Relaxed structures from a DFT study of the reaction BH2* → BH* + H* (decomposition of an adsorbed fragment; the group's H moves to a surface Ge atom that is three or more bonds from its site, and its B atom bonds to a surface Ge atom that is bonded to its site) at the two atoms of one dimer (Ge-BH2 and Ge-H) on otherwise clean Ge(001)-2×1, strained by +1.5% in its plane

They can include metastable forms and reference structures, such as a clean host or a free molecule. Learned potentials proposed many of the starting structures, and made any amorphous part.

A slab (BGe112H35), relaxed in r2SCAN+rVV10 with the first 64 atoms held:
148
Lattice="16.241 0 0 0 16.241 0 0 0 25" pbc="T T F"
H 2.03 0.848 6
H 6.09 0.848 6
H 10.151 0.848 6
H 14.211 0.848 6
H 2.03 3.212 6
H 6.09 3.212 6
H 10.151 3.212 6
H 14.211 3.212 6
H 2.03 4.908 6
H 6.09 4.908 6
H 10.151 4.908 6
H 14.211 4.908 6
H 2.03 7.272 6
H 6.09 7.272 6
H 10.151 7.272 6
H 14.211 7.272 6
H 2.03 8.969 6
H 6.09 8.969 6
H 10.151 8.969 6
H 14.211 8.969 6
H 2.03 11.333 6
H 6.09 11.333 6
H 10.151 11.333 6
H 14.211 11.333 6
H 2.03 13.029 6
H 6.09 13.029 6
H 10.151 13.029 6
H 14.211 13.029 6
H 2.03 15.393 6
H 6.09 15.393 6
H 10.151 15.393 6
H 14.211 15.393 6
Ge 2.03 2.03 6.987
Ge 6.09 2.03 6.987
Ge 10.151 2.03 6.987
Ge 14.211 2.03 6.987
Ge 2.03 6.09 6.987
Ge 6.09 6.09 6.987
Ge 10.151 6.09 6.987
Ge 14.211 6.09 6.987
Ge 2.03 10.151 6.987
Ge 6.09 10.151 6.987
Ge 10.151 10.151 6.987
Ge 14.211 10.151 6.987
Ge 2.03 14.211 6.987
Ge 6.09 14.211 6.987
Ge 10.151 14.211 6.987
Ge 14.211 14.211 6.987
Ge 0 2.03 8.387
Ge 4.06 2.03 8.387
Ge 8.12 2.03 8.387
Ge 12.181 2.03 8.387
Ge 0 6.09 8.387
Ge 4.06 6.09 8.387
Ge 8.12 6.09 8.387
Ge 12.181 6.09 8.387
Ge 0 10.151 8.387
Ge 4.06 10.151 8.387
Ge 8.12 10.151 8.387
Ge 12.181 10.151 8.387
Ge 0 14.211 8.387
Ge 4.06 14.211 8.387
Ge 8.12 14.211 8.387
Ge 12.181 14.211 8.387
Ge 4.075 0 9.787
Ge 8.056 0 9.778
Ge 12.193 0 9.785
Ge 16.174 0 9.778
Ge 4.118 4.057 9.772
Ge 8.116 4.061 9.788
Ge 12.234 4.064 9.788
Ge 16.228 4.058 9.778
Ge 4.068 8.12 9.781
Ge 8.07 8.121 9.774
Ge 12.205 8.12 9.78
Ge 16.175 8.121 9.778
Ge 4.119 12.184 9.772
Ge 8.117 12.18 9.788
Ge 12.235 12.176 9.789
Ge 16.229 12.183 9.779
Ge 1.992 -0.001 11.079
Ge 10.112 0 11.081
Ge 2.065 4.059 11.077
Ge 10.18 4.084 11.118
Ge 1.99 8.12 11.08
Ge 10.126 8.12 11.074
Ge 2.065 12.182 11.077
Ge 10.18 12.158 11.119
Ge 6.066 0 11.281
Ge 14.182 0 11.279
Ge 6.114 4.043 11.256
Ge 14.243 4.055 11.265
Ge 6.068 8.12 11.254
Ge 14.188 8.12 11.282
Ge 6.114 12.197 11.256
Ge 14.243 12.185 11.266
Ge 2.031 2.03 12.449
Ge 2.027 10.152 12.449
Ge 10.155 2.029 12.46
Ge 2.027 6.088 12.452
Ge 10.217 6.133 12.484
Ge 10.219 10.107 12.482
Ge 2.031 14.21 12.452
Ge 10.156 14.214 12.463
Ge 6.094 2.03 12.732
Ge 14.215 2.032 12.724
Ge 6.058 6.078 12.679
Ge 14.209 6.071 12.712
Ge 6.057 10.162 12.68
Ge 14.209 10.169 12.714
Ge 6.093 14.21 12.731
Ge 14.215 14.21 12.723
Ge 0.099 1.906 14.039
Ge 3.963 2.155 14.04
Ge 12.091 2.154 14.046
Ge 3.962 5.962 14.038
Ge 8.177 6.099 13.98
Ge 0.088 6.213 14.032
Ge 0.09 10.027 14.031
Ge 8.179 10.141 13.978
Ge 3.96 10.281 14.037
Ge 3.965 14.086 14.042
Ge 12.093 14.088 14.048
Ge 0.098 14.333 14.041
Ge 8.222 1.888 14.053
Ge 12.111 6.042 14.05
Ge 12.11 10.198 14.051
Ge 8.22 14.353 14.055
Ge 3.065 0 14.81
Ge 11.197 0 14.826
Ge 9.19 4.011 14.822
Ge 0.994 4.064 14.81
Ge 3.067 8.121 14.802
Ge 0.995 12.177 14.811
Ge 9.188 12.23 14.821
Ge 8.767 8.12 15.224
Ge 11.934 8.12 15.354
Ge 0.664 0 15.626
Ge 8.788 0 15.65
Ge 3.399 4.059 15.629
Ge 11.571 4.095 15.597
Ge 0.661 8.12 15.616
Ge 11.57 12.147 15.596
Ge 3.4 12.183 15.63
H 13.114 8.12 16.359
B 10.191 8.115 16.617
H 10.245 7.069 17.206
H 10.246 9.154 17.219

A slab (BGe112H35), relaxed in r2SCAN+rVV10 with the first 64 atoms held:
148
Lattice="16.241 0 0 0 16.241 0 0 0 25" pbc="T T F"
H 2.03 0.848 6
H 6.09 0.848 6
H 10.151 0.848 6
H 14.211 0.848 6
H 2.03 3.212 6
H 6.09 3.212 6
H 10.151 3.212 6
H 14.211 3.212 6
H 2.03 4.908 6
H 6.09 4.908 6
H 10.151 4.908 6
H 14.211 4.908 6
H 2.03 7.272 6
H 6.09 7.272 6
H 10.151 7.272 6
H 14.211 7.272 6
H 2.03 8.969 6
H 6.09 8.969 6
H 10.151 8.969 6
H 14.211 8.969 6
H 2.03 11.333 6
H 6.09 11.333 6
H 10.151 11.333 6
H 14.211 11.333 6
H 2.03 13.029 6
H 6.09 13.029 6
H 10.151 13.029 6
H 14.211 13.029 6
H 2.03 15.393 6
H 6.09 15.393 6
H 10.151 15.393 6
H 14.211 15.393 6
Ge 2.03 2.03 6.987
Ge 6.09 2.03 6.987
Ge 10.151 2.03 6.987
Ge 14.211 2.03 6.987
Ge 2.03 6.09 6.987
Ge 6.09 6.09 6.987
Ge 10.151 6.09 6.987
Ge 14.211 6.09 6.987
Ge 2.03 10.151 6.987
Ge 6.09 10.151 6.987
Ge 10.151 10.151 6.987
Ge 14.211 10.151 6.987
Ge 2.03 14.211 6.987
Ge 6.09 14.211 6.987
Ge 10.151 14.211 6.987
Ge 14.211 14.211 6.987
Ge 0 2.03 8.387
Ge 4.06 2.03 8.387
Ge 8.12 2.03 8.387
Ge 12.181 2.03 8.387
Ge 0 6.09 8.387
Ge 4.06 6.09 8.387
Ge 8.12 6.09 8.387
Ge 12.181 6.09 8.387
Ge 0 10.151 8.387
Ge 4.06 10.151 8.387
Ge 8.12 10.151 8.387
Ge 12.181 10.151 8.387
Ge 0 14.211 8.387
Ge 4.06 14.211 8.387
Ge 8.12 14.211 8.387
Ge 12.181 14.211 8.387
Ge 4.127 0 9.778
Ge 8.111 0 9.787
Ge 12.248 0.001 9.779
Ge 16.228 0 9.786
Ge 4.072 4.058 9.778
Ge 8.066 4.063 9.789
Ge 12.187 4.064 9.791
Ge 16.183 4.056 9.769
Ge 4.121 8.121 9.776
Ge 8.101 8.12 9.779
Ge 12.238 8.12 9.779
Ge 16.229 8.122 9.782
Ge 4.074 12.183 9.778
Ge 8.069 12.177 9.788
Ge 12.188 12.178 9.79
Ge 16.183 12.185 9.77
Ge 2.069 0.001 11.08
Ge 1.995 4.06 11.076
Ge 10.118 4.085 11.122
Ge 2.067 8.123 11.076
Ge 10.174 8.12 11.078
Ge 10.12 12.148 11.117
Ge 1.994 12.185 11.074
Ge 10.193 16.238 11.086
Ge 6.121 0.001 11.28
Ge 14.239 0 11.28
Ge 14.192 4.046 11.255
Ge 6.057 4.054 11.265
Ge 6.113 8.121 11.27
Ge 14.237 8.123 11.267
Ge 6.059 12.19 11.264
Ge 14.192 12.196 11.256
Ge 2.03 2.033 12.449
Ge 2.028 6.091 12.445
Ge 2.027 10.155 12.445
Ge 10.149 2.03 12.466
Ge 10.132 6.137 12.495
Ge 10.133 10.102 12.496
Ge 2.03 14.211 12.45
Ge 10.149 14.202 12.458
Ge 6.087 2.032 12.726
Ge 14.212 2.031 12.725
Ge 6.079 6.077 12.701
Ge 14.232 6.07 12.684
Ge 6.082 10.166 12.698
Ge 14.231 10.172 12.686
Ge 6.092 14.21 12.725
Ge 14.212 14.211 12.729
Ge 3.961 1.905 14.041
Ge 0.097 2.153 14.037
Ge 0.097 5.959 14.03
Ge 8.175 5.996 14.042
Ge 12.127 6.138 13.995
Ge 3.962 6.21 14.026
Ge 3.966 10.03 14.02
Ge 12.125 10.104 14
Ge 8.176 10.241 14.042
Ge 0.094 10.279 14.031
Ge 0.097 14.083 14.043
Ge 8.216 14.086 14.043
Ge 3.966 14.336 14.038
Ge 12.085 14.348 14.049
Ge 12.088 1.895 14.052
Ge 8.21 2.156 14.054
Ge 9.109 0.002 14.817
Ge 11.151 4.029 14.813
Ge 3.062 4.061 14.81
Ge 0.992 8.12 14.792
Ge 3.067 12.18 14.804
Ge 11.148 12.214 14.815
Ge 0.997 16.237 14.811
Ge 8.661 8.119 15.159
Ge 11.848 8.119 15.44
Ge 3.398 -0.002 15.627
Ge 11.512 0 15.636
Ge 0.658 4.06 15.623
Ge 8.763 4.082 15.617
Ge 3.395 8.122 15.603
Ge 0.663 12.175 15.63
Ge 8.76 12.162 15.613
H 13.105 8.116 16.345
B 10.08 8.114 16.583
H 10.127 7.072 17.186
H 10.123 9.151 17.194

A slab (BGe112H37), relaxed in r2SCAN+rVV10 with the first 64 atoms held:
150
Lattice="16.241 0 0 0 16.241 0 0 0 25" pbc="T T F"
H 2.03 0.848 6
H 6.09 0.848 6
H 10.151 0.848 6
H 14.211 0.848 6
H 2.03 3.212 6
H 6.09 3.212 6
H 10.151 3.212 6
H 14.211 3.212 6
H 2.03 4.908 6
H 6.09 4.908 6
H 10.151 4.908 6
H 14.211 4.908 6
H 2.03 7.272 6
H 6.09 7.272 6
H 10.151 7.272 6
H 14.211 7.272 6
H 2.03 8.969 6
H 6.09 8.969 6
H 10.151 8.969 6
H 14.211 8.969 6
H 2.03 11.333 6
H 6.09 11.333 6
H 10.151 11.333 6
H 14.211 11.333 6
H 2.03 13.029 6
H 6.09 13.029 6
H 10.151 13.029 6
H 14.211 13.029 6
H 2.03 15.393 6
H 6.09 15.393 6
H 10.151 15.393 6
H 14.211 15.393 6
Ge 2.03 2.03 6.987
Ge 6.09 2.03 6.987
Ge 10.151 2.03 6.987
Ge 14.211 2.03 6.987
Ge 2.03 6.09 6.987
Ge 6.09 6.09 6.987
Ge 10.151 6.09 6.987
Ge 14.211 6.09 6.987
Ge 2.03 10.151 6.987
Ge 6.09 10.151 6.987
Ge 10.151 10.151 6.987
Ge 14.211 10.151 6.987
Ge 2.03 14.211 6.987
Ge 6.09 14.211 6.987
Ge 10.151 14.211 6.987
Ge 14.211 14.211 6.987
Ge 0 2.03 8.387
Ge 4.06 2.03 8.387
Ge 8.12 2.03 8.387
Ge 12.181 2.03 8.387
Ge 0 6.09 8.387
Ge 4.06 6.09 8.387
Ge 8.12 6.09 8.387
Ge 12.181 6.09 8.387
Ge 0 10.151 8.387
Ge 4.06 10.151 8.387
Ge 8.12 10.151 8.387
Ge 12.181 10.151 8.387
Ge 0 14.211 8.387
Ge 4.06 14.211 8.387
Ge 8.12 14.211 8.387
Ge 12.181 14.211 8.387
Ge 4.122 -0.001 9.777
Ge 12.241 -0.001 9.78
Ge 16.221 0.001 9.788
Ge 4.072 4.058 9.781
Ge 8.082 4.065 9.787
Ge 12.191 4.062 9.785
Ge 16.182 4.057 9.773
Ge 4.122 8.121 9.776
Ge 8.094 8.122 9.775
Ge 12.235 8.12 9.776
Ge 16.227 8.12 9.783
Ge 4.075 12.182 9.782
Ge 8.069 12.179 9.788
Ge 12.186 12.181 9.788
Ge 16.184 12.184 9.771
Ge 8.107 16.238 9.78
Ge 2.065 0 11.079
Ge 10.18 0.001 11.082
Ge 1.994 4.059 11.081
Ge 10.133 4.09 11.117
Ge 2.066 8.121 11.079
Ge 10.167 8.12 11.063
Ge 1.996 12.181 11.079
Ge 10.121 12.156 11.119
Ge 14.231 0.007 11.286
Ge 14.191 4.044 11.26
Ge 6.069 4.057 11.256
Ge 6.11 8.126 11.274
Ge 14.233 8.115 11.269
Ge 6.065 12.184 11.271
Ge 14.189 12.197 11.256
Ge 6.118 16.235 11.27
Ge 10.187 2.026 12.435
Ge 2.03 14.211 12.449
Ge 2.03 2.029 12.454
Ge 2.032 6.091 12.451
Ge 10.151 6.146 12.467
Ge 10.114 10.104 12.472
Ge 2.033 10.151 12.453
Ge 10.152 14.211 12.465
Ge 6.079 2.029 12.705
Ge 14.192 2.032 12.74
Ge 6.078 6.075 12.7
Ge 14.225 6.07 12.698
Ge 6.089 10.165 12.72
Ge 14.243 10.168 12.685
Ge 6.088 14.211 12.728
Ge 14.213 14.213 12.729
Ge 3.965 1.906 14.044
Ge 12.046 1.948 14.038
Ge 8.228 2.059 13.982
Ge 0.09 2.156 14.039
Ge 0.095 5.96 14.036
Ge 8.213 6.11 13.97
Ge 12.09 6.093 13.968
Ge 3.968 6.215 14.038
Ge 3.969 10.025 14.038
Ge 12.106 10.123 13.957
Ge 8.219 10.224 14.026
Ge 0.099 10.277 14.04
Ge 0.1 14.087 14.041
Ge 3.961 14.335 14.041
Ge 8.213 14.074 14.055
Ge 12.09 14.357 14.06
Ge 0.994 0.004 14.811
Ge 3.067 4.062 14.811
Ge 0.989 8.116 14.807
Ge 3.064 12.177 14.812
Ge 11.138 12.226 14.824
Ge 9.168 16.197 14.836
Ge 11.439 4.049 15.193
Ge 8.931 4.087 15.204
Ge 8.343 8.123 15.366
Ge 11.911 8.098 15.379
Ge 3.397 -0.001 15.628
Ge 11.559 0.033 15.63
Ge 0.665 4.058 15.626
Ge 3.397 8.121 15.625
Ge 8.747 12.145 15.607
Ge 0.662 12.181 15.63
H 7.121 8.159 16.303
H 13.136 8.171 16.309
B 10.121 8.388 16.297
H 8.402 4.061 16.65
H 11.905 4.092 16.661
H 10.135 8.892 17.381

A slab (BGe112H35), relaxed in r2SCAN+rVV10 with the first 64 atoms held:
148
Lattice="16.241 0 0 0 16.241 0 0 0 25" pbc="T T F"
H 2.03 0.848 6
H 6.09 0.848 6
H 10.151 0.848 6
H 14.211 0.848 6
H 2.03 3.212 6
H 6.09 3.212 6
H 10.151 3.212 6
H 14.211 3.212 6
H 2.03 4.908 6
H 6.09 4.908 6
H 10.151 4.908 6
H 14.211 4.908 6
H 2.03 7.272 6
H 6.09 7.272 6
H 10.151 7.272 6
H 14.211 7.272 6
H 2.03 8.969 6
H 6.09 8.969 6
H 10.151 8.969 6
H 14.211 8.969 6
H 2.03 11.333 6
H 6.09 11.333 6
H 10.151 11.333 6
H 14.211 11.333 6
H 2.03 13.029 6
H 6.09 13.029 6
H 10.151 13.029 6
H 14.211 13.029 6
H 2.03 15.393 6
H 6.09 15.393 6
H 10.151 15.393 6
H 14.211 15.393 6
Ge 2.03 2.03 6.987
Ge 6.09 2.03 6.987
Ge 10.151 2.03 6.987
Ge 14.211 2.03 6.987
Ge 2.03 6.09 6.987
Ge 6.09 6.09 6.987
Ge 10.151 6.09 6.987
Ge 14.211 6.09 6.987
Ge 2.03 10.151 6.987
Ge 6.09 10.151 6.987
Ge 10.151 10.151 6.987
Ge 14.211 10.151 6.987
Ge 2.03 14.211 6.987
Ge 6.09 14.211 6.987
Ge 10.151 14.211 6.987
Ge 14.211 14.211 6.987
Ge 0 2.03 8.387
Ge 4.06 2.03 8.387
Ge 8.12 2.03 8.387
Ge 12.181 2.03 8.387
Ge 0 6.09 8.387
Ge 4.06 6.09 8.387
Ge 8.12 6.09 8.387
Ge 12.181 6.09 8.387
Ge 0 10.151 8.387
Ge 4.06 10.151 8.387
Ge 8.12 10.151 8.387
Ge 12.181 10.151 8.387
Ge 0 14.211 8.387
Ge 4.06 14.211 8.387
Ge 8.12 14.211 8.387
Ge 12.181 14.211 8.387
Ge 4.122 0 9.775
Ge 12.241 0 9.781
Ge 16.222 0 9.786
Ge 4.075 4.058 9.78
Ge 8.084 4.065 9.79
Ge 12.195 4.062 9.785
Ge 16.185 4.056 9.771
Ge 4.121 8.121 9.775
Ge 8.097 8.121 9.78
Ge 12.229 8.119 9.785
Ge 16.227 8.121 9.781
Ge 4.071 12.184 9.777
Ge 8.07 12.179 9.788
Ge 12.186 12.179 9.787
Ge 16.183 12.184 9.769
Ge 8.108 16.239 9.781
Ge 2.065 0.001 11.077
Ge 10.18 0 11.084
Ge 1.997 4.059 11.079
Ge 10.138 4.084 11.122
Ge 2.065 8.122 11.077
Ge 10.16 8.118 11.089
Ge 1.994 12.183 11.078
Ge 10.122 12.153 11.121
Ge 14.234 0.004 11.283
Ge 14.196 4.041 11.258
Ge 6.07 4.06 11.258
Ge 6.109 8.131 11.274
Ge 14.235 8.113 11.266
Ge 6.058 12.192 11.261
Ge 14.189 12.198 11.254
Ge 6.117 16.237 11.268
Ge 10.201 2.028 12.446
Ge 2.035 6.092 12.448
Ge 2.025 10.152 12.449
Ge 2.029 14.213 12.449
Ge 2.031 2.029 12.452
Ge 10.18 6.129 12.495
Ge 10.106 10.108 12.493
Ge 10.15 14.208 12.461
Ge 6.077 2.031 12.704
Ge 14.197 2.027 12.738
Ge 6.076 6.08 12.701
Ge 14.236 6.067 12.69
Ge 6.071 10.179 12.706
Ge 14.239 10.168 12.679
Ge 6.087 14.214 12.724
Ge 14.21 14.211 12.728
Ge 3.965 1.905 14.041
Ge 12.063 1.934 14.044
Ge 8.219 2.077 13.988
Ge 0.093 2.155 14.036
Ge 0.101 5.96 14.031
Ge 8.2 6.086 13.991
Ge 12.127 6.079 13.992
Ge 3.967 6.217 14.035
Ge 3.96 10.03 14.032
Ge 12.113 10.106 13.974
Ge 0.094 10.277 14.037
Ge 8.174 10.265 14.039
Ge 0.097 14.087 14.04
Ge 8.211 14.083 14.046
Ge 3.96 14.337 14.039
Ge 12.087 14.349 14.055
Ge 0.995 0.002 14.811
Ge 3.068 4.062 14.808
Ge 0.99 8.118 14.804
Ge 3.059 12.182 14.809
Ge 11.143 12.215 14.822
Ge 9.159 16.21 14.821
Ge 11.461 4.034 15.201
Ge 8.93 4.08 15.257
Ge 8.434 8.159 15.282
Ge 11.973 8.068 15.41
Ge 3.398 -0.001 15.627
Ge 11.55 0.021 15.629
Ge 0.667 4.058 15.621
Ge 3.399 8.125 15.621
Ge 0.658 12.181 15.627
Ge 8.749 12.172 15.615
B 10.174 8.566 16.193
H 13.209 8.161 16.327
H 11.946 4.073 16.664
H 10.183 9.355 17.093

A slab (BGe112H35), relaxed in r2SCAN+rVV10 with the first 64 atoms held:
148
Lattice="16.241 0 0 0 16.241 0 0 0 25" pbc="T T F"
H 2.03 0.848 6
H 6.09 0.848 6
H 10.151 0.848 6
H 14.211 0.848 6
H 2.03 3.212 6
H 6.09 3.212 6
H 10.151 3.212 6
H 14.211 3.212 6
H 2.03 4.908 6
H 6.09 4.908 6
H 10.151 4.908 6
H 14.211 4.908 6
H 2.03 7.272 6
H 6.09 7.272 6
H 10.151 7.272 6
H 14.211 7.272 6
H 2.03 8.969 6
H 6.09 8.969 6
H 10.151 8.969 6
H 14.211 8.969 6
H 2.03 11.333 6
H 6.09 11.333 6
H 10.151 11.333 6
H 14.211 11.333 6
H 2.03 13.029 6
H 6.09 13.029 6
H 10.151 13.029 6
H 14.211 13.029 6
H 2.03 15.393 6
H 6.09 15.393 6
H 10.151 15.393 6
H 14.211 15.393 6
Ge 2.03 2.03 6.987
Ge 6.09 2.03 6.987
Ge 10.151 2.03 6.987
Ge 14.211 2.03 6.987
Ge 2.03 6.09 6.987
Ge 6.09 6.09 6.987
Ge 10.151 6.09 6.987
Ge 14.211 6.09 6.987
Ge 2.03 10.151 6.987
Ge 6.09 10.151 6.987
Ge 10.151 10.151 6.987
Ge 14.211 10.151 6.987
Ge 2.03 14.211 6.987
Ge 6.09 14.211 6.987
Ge 10.151 14.211 6.987
Ge 14.211 14.211 6.987
Ge 0 2.03 8.387
Ge 4.06 2.03 8.387
Ge 8.12 2.03 8.387
Ge 12.181 2.03 8.387
Ge 0 6.09 8.387
Ge 4.06 6.09 8.387
Ge 8.12 6.09 8.387
Ge 12.181 6.09 8.387
Ge 0 10.151 8.387
Ge 4.06 10.151 8.387
Ge 8.12 10.151 8.387
Ge 12.181 10.151 8.387
Ge 0 14.211 8.387
Ge 4.06 14.211 8.387
Ge 8.12 14.211 8.387
Ge 12.181 14.211 8.387
Ge 4.131 0.001 9.78
Ge 12.242 0 9.786
Ge 16.225 0.002 9.789
Ge 4.07 4.056 9.778
Ge 8.075 4.066 9.792
Ge 12.185 4.066 9.797
Ge 16.181 4.056 9.77
Ge 4.118 8.12 9.773
Ge 8.092 8.121 9.772
Ge 12.238 8.119 9.777
Ge 16.227 8.12 9.778
Ge 4.07 12.185 9.774
Ge 8.068 12.177 9.785
Ge 12.193 12.175 9.787
Ge 16.187 12.186 9.766
Ge 8.114 16.238 9.787
Ge 2.071 0.003 11.078
Ge 10.186 0.005 11.096
Ge 1.992 4.056 11.077
Ge 10.119 4.066 11.141
Ge 2.063 8.119 11.076
Ge 10.162 8.098 11.063
Ge 1.997 12.185 11.077
Ge 10.123 12.159 11.115
Ge 6.127 0.007 11.28
Ge 14.236 0.015 11.287
Ge 6.059 4.042 11.256
Ge 14.193 4.037 11.259
Ge 6.109 8.117 11.266
Ge 14.238 8.112 11.265
Ge 6.057 12.203 11.257
Ge 14.197 12.205 11.252
Ge 2.031 6.089 12.446
Ge 2.03 10.152 12.441
Ge 2.034 14.213 12.449
Ge 2.034 2.03 12.458
Ge 10.188 2.015 12.488
Ge 10.172 6.146 12.5
Ge 10.15 10.085 12.463
Ge 10.15 14.2 12.467
Ge 6.119 2.032 12.735
Ge 6.073 6.067 12.687
Ge 14.233 6.065 12.688
Ge 6.052 10.174 12.677
Ge 14.259 10.173 12.667
Ge 6.098 14.218 12.729
Ge 14.218 14.22 12.725
Ge 14.184 2.034 12.752
Ge 3.98 1.907 14.036
Ge 0.089 2.16 14.038
Ge 8.183 5.885 14.006
Ge 0.097 5.955 14.034
Ge 12.117 6.043 13.99
Ge 3.966 6.207 14.025
Ge 3.957 10.035 14.028
Ge 12.135 10.14 13.952
Ge 0.106 10.28 14.036
Ge 8.17 10.32 13.984
Ge 0.104 14.094 14.038
Ge 3.969 14.344 14.04
Ge 12.054 1.99 14.072
Ge 8.242 2.19 14.066
Ge 8.225 14.112 14.054
Ge 12.1 14.385 14.056
Ge 0.998 0.012 14.81
Ge 9.141 0.034 14.809
Ge 3.071 4.055 14.809
Ge 0.992 8.113 14.796
Ge 3.065 12.192 14.807
Ge 11.169 12.251 14.814
Ge 8.598 8.108 14.932
Ge 11.355 4.055 15.255
Ge 12.011 8.106 15.354
Ge 3.401 0.008 15.624
Ge 11.531 0.048 15.614
Ge 0.669 4.058 15.627
Ge 3.402 8.119 15.609
Ge 0.663 12.186 15.624
Ge 8.769 12.182 15.615
Ge 8.797 4.072 15.69
B 10.155 8.153 16.182
H 13.176 8.153 16.361
H 12.048 4.101 16.636
H 10.015 8.192 17.367

A slab (BGe112H35), relaxed in r2SCAN+rVV10 with the first 64 atoms held:
148
Lattice="16.241 0 0 0 16.241 0 0 0 25" pbc="T T F"
H 2.03 0.848 6
H 6.09 0.848 6
H 10.151 0.848 6
H 14.211 0.848 6
H 2.03 3.212 6
H 6.09 3.212 6
H 10.151 3.212 6
H 14.211 3.212 6
H 2.03 4.908 6
H 6.09 4.908 6
H 10.151 4.908 6
H 14.211 4.908 6
H 2.03 7.272 6
H 6.09 7.272 6
H 10.151 7.272 6
H 14.211 7.272 6
H 2.03 8.969 6
H 6.09 8.969 6
H 10.151 8.969 6
H 14.211 8.969 6
H 2.03 11.333 6
H 6.09 11.333 6
H 10.151 11.333 6
H 14.211 11.333 6
H 2.03 13.029 6
H 6.09 13.029 6
H 10.151 13.029 6
H 14.211 13.029 6
H 2.03 15.393 6
H 6.09 15.393 6
H 10.151 15.393 6
H 14.211 15.393 6
Ge 2.03 2.03 6.987
Ge 6.09 2.03 6.987
Ge 10.151 2.03 6.987
Ge 14.211 2.03 6.987
Ge 2.03 6.09 6.987
Ge 6.09 6.09 6.987
Ge 10.151 6.09 6.987
Ge 14.211 6.09 6.987
Ge 2.03 10.151 6.987
Ge 6.09 10.151 6.987
Ge 10.151 10.151 6.987
Ge 14.211 10.151 6.987
Ge 2.03 14.211 6.987
Ge 6.09 14.211 6.987
Ge 10.151 14.211 6.987
Ge 14.211 14.211 6.987
Ge 0 2.03 8.387
Ge 4.06 2.03 8.387
Ge 8.12 2.03 8.387
Ge 12.181 2.03 8.387
Ge 0 6.09 8.387
Ge 4.06 6.09 8.387
Ge 8.12 6.09 8.387
Ge 12.181 6.09 8.387
Ge 0 10.151 8.387
Ge 4.06 10.151 8.387
Ge 8.12 10.151 8.387
Ge 12.181 10.151 8.387
Ge 0 14.211 8.387
Ge 4.06 14.211 8.387
Ge 8.12 14.211 8.387
Ge 12.181 14.211 8.387
Ge 4.128 0 9.779
Ge 8.119 0.004 9.789
Ge 12.241 0 9.788
Ge 16.221 -0.002 9.79
Ge 4.071 4.055 9.776
Ge 8.069 4.065 9.786
Ge 12.194 4.067 9.789
Ge 16.188 4.055 9.766
Ge 4.114 8.12 9.77
Ge 8.095 8.12 9.771
Ge 12.239 8.121 9.778
Ge 16.223 8.122 9.779
Ge 4.067 12.185 9.779
Ge 8.082 12.175 9.787
Ge 12.192 12.175 9.796
Ge 16.178 12.185 9.771
Ge 1.997 4.055 11.078
Ge 10.122 4.083 11.118
Ge 2.061 8.122 11.076
Ge 10.164 8.147 11.066
Ge 1.99 12.185 11.079
Ge 10.124 12.176 11.134
Ge 2.069 16.239 11.077
Ge 10.189 16.234 11.106
Ge 6.065 12.198 11.249
Ge 6.126 -0.001 11.274
Ge 6.059 4.038 11.259
Ge 14.2 4.036 11.251
Ge 6.108 8.117 11.258
Ge 14.236 8.136 11.271
Ge 14.196 12.204 11.267
Ge 14.233 16.219 11.293
Ge 2.03 6.09 12.441
Ge 2.029 10.151 12.447
Ge 2.035 2.028 12.451
Ge 10.158 2.043 12.475
Ge 10.16 6.162 12.465
Ge 10.212 10.106 12.491
Ge 2.03 14.213 12.457
Ge 10.209 14.215 12.487
Ge 6.098 2.022 12.732
Ge 14.223 2.021 12.722
Ge 6.052 6.067 12.681
Ge 14.261 6.069 12.664
Ge 6.052 10.17 12.672
Ge 14.216 10.177 12.701
Ge 6.098 14.211 12.722
Ge 14.162 14.205 12.767
Ge 3.969 1.898 14.043
Ge 0.105 2.143 14.04
Ge 8.172 5.908 13.982
Ge 0.106 5.959 14.036
Ge 12.143 6.113 13.954
Ge 3.955 6.207 14.03
Ge 3.96 10.034 14.032
Ge 0.09 10.284 14.029
Ge 8.187 10.26 13.951
Ge 12.116 10.295 14.033
Ge 0.081 14.079 14.034
Ge 8.237 14.146 14.028
Ge 3.971 14.337 14.041
Ge 12.111 1.861 14.061
Ge 8.227 2.144 14.06
Ge 12.044 14.143 14.112
Ge 9.189 0.013 14.828
Ge 3.064 4.05 14.808
Ge 11.182 3.999 14.814
Ge 0.989 8.127 14.796
Ge 3.062 12.188 14.811
Ge 0.994 16.223 14.812
Ge 8.62 8.093 14.965
Ge 12.033 8.163 15.326
Ge 9.071 12.171 15.293
Ge 0.664 4.052 15.626
Ge 8.779 4.065 15.618
Ge 3.399 8.121 15.614
Ge 0.661 12.181 15.624
Ge 3.399 16.237 15.63
Ge 11.568 16.168 15.587
Ge 11.622 12.176 15.663
B 10.192 8.168 16.193
H 13.189 8.102 16.345
H 8.291 12.146 16.627
H 10.071 8.282 17.376
